Relaxed structures: LaIrSbO6

In LaIrSbO6, every Sb atom was replaced by Nb or Bi. Each began in the structure of LaIrSbO6, and the atoms and the lattice relaxed within its symmetry.

LaIrNbO6 (P-31c), spin-polarized, unstable to distortion according to a learned potential, relaxed in PBEsol (VASP):
{"group": "P-31c", "cell": {"a": 5.201, "c": 10.504}, "sites": [["Ir", "2c", "1/3", "2/3", 0.25], ["La", "2b", 0, 0, 0], ["Nb", "2d", "1/3", "2/3", 0.75], ["O", "12i", 0.0022, 0.3626, 0.644]]}

LaIrBiO6 (P-31c), spin-polarized, relaxed in PBEsol (VASP):
{"group": "P-31c", "cell": {"a": 5.545, "c": 9.867}, "sites": [["Bi", "2d", "1/3", "2/3", 0.75], ["Ir", "2c", "1/3", "2/3", 0.25], ["La", "2b", 0, 0, 0], ["O", "12i", 0.0356, 0.3741, 0.1405]]}

LaIrBiO6 (P-31c), held on the lattice of LaIrSbO6, spin-polarized, relaxed in r2SCAN (VASP):
{"group": "P-31c", "cell": {"a": 5.305, "c": 10.326}, "sites": [["Bi", "2d", "1/3", "2/3", 0.75], ["Ir", "2c", "1/3", "2/3", 0.25], ["La", "2b", 0, 0, 0], ["O", "12i", 0.0241, 0.3685, 0.1408]]}

LaIrBiO6 (P-31c), held on the lattice of LaIrSbO6, spin-polarized, relaxed in PBEsol (VASP):
{"group": "P-31c", "cell": {"a": 5.308, "c": 10.22}, "sites": [["Bi", "2d", "1/3", "2/3", 0.75], ["Ir", "2c", "1/3", "2/3", 0.25], ["La", "2b", 0, 0, 0], ["O", "12i", 0.0288, 0.3697, 0.14]]}
